Relaxed structures: Pmn21 AgCu2PS4(010) on P3121 Te(10-10)

3 cells of AgCu2PS4(010) on 5 of Te(10-10), with [001] along [0001]; the film is strained by −1.8% and −3.2% in the plane and +2.8% along its normal. The learned potential PET-MAD placed the film on the substrate, for up to three pairs of terminations. DFT then relaxed up to 6 Å on each side of the interface, with the rest of the substrate held and the rest of the film rigid, and the same atoms of each slab alone.

The interface (18 Ag, 36 Cu, 18 P, 72 S and 90 Te atoms), relaxed in r2SCAN+rVV10:
234
Lattice="0 5.9503 0 -22.3329 0 0 0 0 56" pbc="T T F"
Te -19.584 5.838 7.396
Te -15.118 5.838 7.396
Te -10.651 5.838 7.396
Te -6.184 5.838 7.396
Te -1.718 5.838 7.396
Te -21.264 1.902 8.308
Te -16.798 1.902 8.308
Te -12.331 1.902 8.308
Te -7.864 1.902 8.308
Te -3.398 1.902 8.308
Te -19.516 3.876 9.42
Te -15.049 3.876 9.42
Te -10.583 3.876 9.42
Te -6.116 3.876 9.42
Te -1.65 3.876 9.42
Te -21.76 5.936 11.316
Te -17.294 5.936 11.316
Te -12.827 5.936 11.316
Te -8.361 5.936 11.316
Te -3.894 5.936 11.316
Te -19.051 1.983 12.329
Te -14.585 1.983 12.329
Te -10.118 1.983 12.329
Te -5.651 1.983 12.329
Te -1.185 1.983 12.329
Te -21.74 3.967 13.355
Te -17.274 3.967 13.355
Te -12.807 3.967 13.355
Te -8.341 3.967 13.355
Te -3.874 3.967 13.355
Te -19.507 0 15.171
Te -15.041 0 15.171
Te -10.574 0 15.171
Te -6.107 0 15.171
Te -1.641 0 15.171
Te -21.284 1.983 16.198
Te -16.818 1.983 16.198
Te -12.351 1.983 16.198
Te -7.885 1.983 16.198
Te -3.418 1.983 16.198
Te -19.507 3.967 17.224
Te -15.041 3.967 17.224
Te -10.574 3.967 17.224
Te -6.107 3.967 17.224
Te -1.641 3.967 17.224
Te -21.74 0 19.04
Te -17.274 0 19.04
Te -12.807 0 19.04
Te -8.341 0 19.04
Te -3.874 0 19.04
Te -19.051 1.983 20.066
Te -14.585 1.983 20.066
Te -10.118 1.983 20.066
Te -5.651 1.983 20.066
Te -1.185 1.983 20.066
Te -21.74 3.967 21.092
Te -17.274 3.967 21.092
Te -12.807 3.967 21.092
Te -8.341 3.967 21.092
Te -3.874 3.967 21.092
Te -19.507 0 22.908
Te -15.041 0 22.908
Te -10.574 0 22.908
Te -6.107 0 22.908
Te -1.641 0 22.908
Te -21.284 1.983 23.934
Te -16.818 1.983 23.934
Te -12.351 1.983 23.934
Te -7.885 1.983 23.934
Te -3.418 1.983 23.934
Te -19.53 3.982 24.961
Te -15.066 3.972 24.97
Te -10.594 3.981 24.96
Te -6.103 3.972 24.952
Te -1.658 3.974 24.966
Te -8.241 0.101 26.643
Te -17.431 0.033 26.822
Te -21.805 0.067 26.804
Te -3.858 0.089 26.936
Te -13.021 0.034 27.093
Te -19.265 2.001 27.801
Te -14.904 1.965 27.844
Te -9.977 2.066 27.75
Te -5.633 2.042 27.94
Te -1.231 2.022 27.852
Te -8.367 4.117 28.679
Te -21.718 3.993 28.808
Te -17.571 4.01 28.848
Te -13.127 3.916 29.039
Te -3.869 4.02 28.957
S -17.818 0.895 31.122
S -2.991 0.878 31.062
S -10.533 0.633 31.222
S -7.212 0.65 31.162
S -21.995 0.942 31.191
Cu -14.329 4.629 31.184
S -14.51 0.895 31.261
Cu -21.881 4.673 31.452
Cu -3.392 4.698 31.569
Cu -18.081 4.704 31.737
S -8.875 3.385 31.849
S -1.448 3.623 31.948
S -16.158 3.624 32.014
Cu -7.044 4.563 32.024
P -1.365 1.553 32.137
Cu -10.693 4.542 32.061
P -8.867 1.325 32.171
P -16.194 1.546 32.19
Ag -5.09 1.288 32.33
Ag -19.849 1.481 32.428
Ag -12.438 1.461 32.585
S -20.026 3.977 32.606
S -5.103 3.797 32.73
S -12.689 3.922 32.737
S -8.838 0.892 34.221
S -16.32 1.032 34.215
S -1.424 1.021 34.161
Ag -8.88 4.33 34.26
Ag -1.45 4.495 34.301
Ag -16.35 4.505 34.353
P -20.06 4.525 34.63
P -12.628 4.483 34.719
P -5.129 4.463 34.701
S -20.059 0.623 34.798
S -5.135 0.567 34.787
S -12.596 0.574 34.933
Cu -10.621 1.528 35.439
Cu -14.538 1.549 35.473
Cu -7.056 1.52 35.467
Cu -3.214 1.528 35.454
Cu -21.984 1.566 35.471
Cu -18.134 1.566 35.463
S -21.729 3.802 35.615
S -18.403 3.792 35.629
S -10.931 3.748 35.66
S -14.3 3.773 35.679
S -6.818 3.753 35.659
S -3.459 3.758 35.667
S -22.096 0.803 37.634
S -17.958 0.794 37.619
S -14.651 0.803 37.634
S -10.513 0.794 37.619
S -7.207 0.803 37.634
S -3.069 0.794 37.619
Cu -21.843 4.524 37.805
Cu -18.241 4.52 37.798
Cu -14.398 4.524 37.805
Cu -10.797 4.52 37.798
Cu -6.954 4.524 37.805
Cu -3.353 4.52 37.798
S -16.331 3.579 38.462
S -8.887 3.579 38.462
S -1.443 3.579 38.462
P -16.314 1.53 38.619
P -8.87 1.53 38.619
P -1.426 1.53 38.619
Ag -20.02 1.496 38.876
Ag -12.576 1.496 38.876
Ag -5.131 1.496 38.876
S -20.047 3.968 39.061
S -12.603 3.968 39.061
S -5.159 3.968 39.061
S -16.323 0.991 40.622
S -8.879 0.991 40.622
S -1.434 0.991 40.622
Ag -16.296 4.471 40.816
Ag -8.851 4.471 40.816
Ag -1.407 4.471 40.816
P -20.032 4.505 41.065
P -12.588 4.505 41.065
P -5.144 4.505 41.065
S -20.051 0.603 41.227
S -12.607 0.603 41.227
S -5.162 0.603 41.227
Cu -21.964 1.543 41.887
Cu -18.117 1.548 41.88
Cu -14.52 1.543 41.887
Cu -10.673 1.548 41.88
Cu -7.076 1.543 41.887
Cu -3.229 1.548 41.88
S -21.674 3.767 42.067
S -18.372 3.778 42.052
S -14.23 3.767 42.067
S -10.927 3.778 42.052
S -6.785 3.767 42.067
S -3.483 3.778 42.052
S -22.067 0.778 44.02
S -18.021 0.785 44.019
S -14.622 0.778 44.02
S -10.577 0.785 44.019
S -7.178 0.778 44.02
S -3.133 0.785 44.019
Cu -18.269 4.5 44.238
Cu -10.825 4.5 44.238
Cu -3.381 4.5 44.238
Cu -21.8 4.496 44.251
Cu -14.356 4.496 44.251
Cu -6.911 4.496 44.251
S -16.315 3.545 44.813
S -8.871 3.545 44.813
S -1.427 3.545 44.813
P -16.322 1.49 44.94
P -8.877 1.49 44.94
P -1.433 1.49 44.94
Ag -20.046 1.477 45.503
Ag -12.602 1.477 45.503
Ag -5.157 1.477 45.503
S -20.032 3.994 45.566
S -12.588 3.994 45.566
S -5.144 3.994 45.566
S -16.322 0.833 46.913
S -8.878 0.833 46.913
S -1.434 0.833 46.913
Ag -16.306 4.23 47.252
Ag -8.862 4.23 47.252
Ag -1.418 4.23 47.252
P -20.033 4.486 47.63
P -12.589 4.486 47.63
P -5.145 4.486 47.63
Cu -21.905 1.762 47.653
Cu -18.184 1.759 47.653
Cu -14.461 1.762 47.653
Cu -10.739 1.759 47.653
Cu -7.017 1.762 47.653
Cu -3.295 1.759 47.653
S -20.043 0.586 47.984
S -12.598 0.586 47.984
S -5.154 0.586 47.984
S -21.678 3.752 48.6
S -18.385 3.754 48.596
S -14.234 3.752 48.6
S -10.941 3.754 48.596
S -6.789 3.752 48.6
S -3.496 3.754 48.596

The strained slab of Pmn21 AgCu2PS4(010) alone (18 Ag, 36 Cu, 18 P and 72 S atoms), relaxed in r2SCAN+rVV10:
144
Lattice="0 5.9503 0 -22.3329 0 0 0 0 30.72" pbc="T T F"
S -22.1 0.741 6.644
S -17.993 0.738 6.647
S -14.651 0.745 6.65
S -10.549 0.739 6.649
S -7.206 0.744 6.65
S -3.109 0.74 6.651
S -16.33 3.499 7.207
S -8.884 3.5 7.207
S -1.439 3.498 7.206
Cu -21.961 4.669 7.542
Cu -18.143 4.667 7.544
Cu -14.52 4.67 7.543
Cu -10.695 4.668 7.545
Cu -7.074 4.67 7.543
Cu -3.25 4.666 7.544
P -16.324 1.447 7.592
P -8.879 1.447 7.592
P -1.436 1.446 7.591
Ag -20.046 1.352 7.952
Ag -12.597 1.362 7.959
Ag -5.157 1.361 7.965
S -20.053 3.84 8.277
S -12.609 3.847 8.276
S -5.163 3.846 8.276
S -16.321 0.98 9.655
S -8.877 0.98 9.656
S -1.431 0.979 9.655
Ag -16.33 4.404 9.698
Ag -8.884 4.404 9.699
Ag -1.44 4.403 9.697
P -20.052 4.47 10.249
P -12.608 4.472 10.249
P -5.162 4.471 10.25
S -20.047 0.57 10.381
S -12.604 0.571 10.384
S -5.158 0.57 10.388
Cu -22 1.525 10.97
Cu -18.089 1.524 10.959
Cu -14.558 1.526 10.97
Cu -10.645 1.525 10.959
Cu -7.114 1.525 10.97
Cu -3.198 1.523 10.958
S -21.751 3.761 11.177
S -18.352 3.757 11.172
S -14.307 3.762 11.176
S -10.908 3.758 11.171
S -6.862 3.761 11.177
S -3.462 3.757 11.172
S -17.965 0.784 13.137
S -10.521 0.784 13.137
S -3.076 0.784 13.137
S -22.103 0.793 13.152
S -14.659 0.793 13.152
S -7.215 0.793 13.152
Cu -21.85 4.513 13.323
Cu -18.249 4.51 13.316
Cu -14.406 4.513 13.323
Cu -10.805 4.51 13.316
Cu -6.962 4.513 13.323
Cu -3.36 4.51 13.316
S -16.339 3.569 13.98
S -8.894 3.569 13.98
S -1.45 3.569 13.98
P -16.322 1.519 14.137
P -8.877 1.519 14.137
P -1.433 1.519 14.137
Ag -20.027 1.485 14.393
Ag -12.583 1.485 14.393
Ag -5.139 1.485 14.393
S -20.055 3.957 14.579
S -12.61 3.957 14.579
S -5.166 3.957 14.579
S -16.33 0.98 16.14
S -8.886 0.98 16.14
S -1.442 0.98 16.14
Ag -16.303 4.461 16.334
Ag -8.859 4.461 16.334
Ag -1.414 4.461 16.334
P -20.04 4.494 16.583
P -12.595 4.494 16.583
P -5.151 4.494 16.583
S -20.058 0.593 16.745
S -12.614 0.593 16.745
S -5.17 0.593 16.745
Cu -21.972 1.532 17.405
Cu -18.125 1.537 17.399
Cu -14.527 1.532 17.405
Cu -10.681 1.537 17.399
Cu -7.083 1.532 17.405
Cu -3.236 1.537 17.399
S -21.681 3.756 17.585
S -18.379 3.767 17.57
S -14.237 3.756 17.585
S -10.935 3.767 17.57
S -6.793 3.756 17.585
S -3.49 3.767 17.57
S -22.074 0.768 19.538
S -18.029 0.775 19.537
S -14.63 0.768 19.538
S -10.584 0.775 19.537
S -7.185 0.768 19.538
S -3.14 0.775 19.537
Cu -21.807 4.486 19.769
Cu -18.277 4.49 19.756
Cu -14.363 4.486 19.769
Cu -10.832 4.49 19.756
Cu -6.919 4.486 19.769
Cu -3.388 4.49 19.756
S -16.323 3.534 20.331
S -8.878 3.534 20.331
S -1.434 3.534 20.331
P -16.329 1.479 20.458
P -8.885 1.479 20.458
P -1.441 1.479 20.458
Ag -20.053 1.466 21.021
Ag -12.609 1.466 21.021
Ag -5.165 1.466 21.021
S -20.04 3.984 21.084
S -12.596 3.984 21.084
S -5.151 3.984 21.084
S -16.33 0.823 22.431
S -8.885 0.823 22.431
S -1.441 0.823 22.431
Ag -16.314 4.219 22.77
Ag -8.87 4.219 22.77
Ag -1.425 4.219 22.77
P -20.041 4.475 23.148
P -12.596 4.475 23.148
P -5.152 4.475 23.148
Cu -18.191 1.748 23.171
Cu -10.747 1.748 23.171
Cu -3.303 1.748 23.171
Cu -21.913 1.751 23.172
Cu -14.469 1.751 23.172
Cu -7.024 1.751 23.172
S -20.05 0.575 23.502
S -12.606 0.575 23.502
S -5.161 0.575 23.502
S -21.685 3.742 24.118
S -18.392 3.744 24.114
S -14.241 3.742 24.118
S -10.948 3.744 24.114
S -6.797 3.742 24.118
S -3.504 3.744 24.114
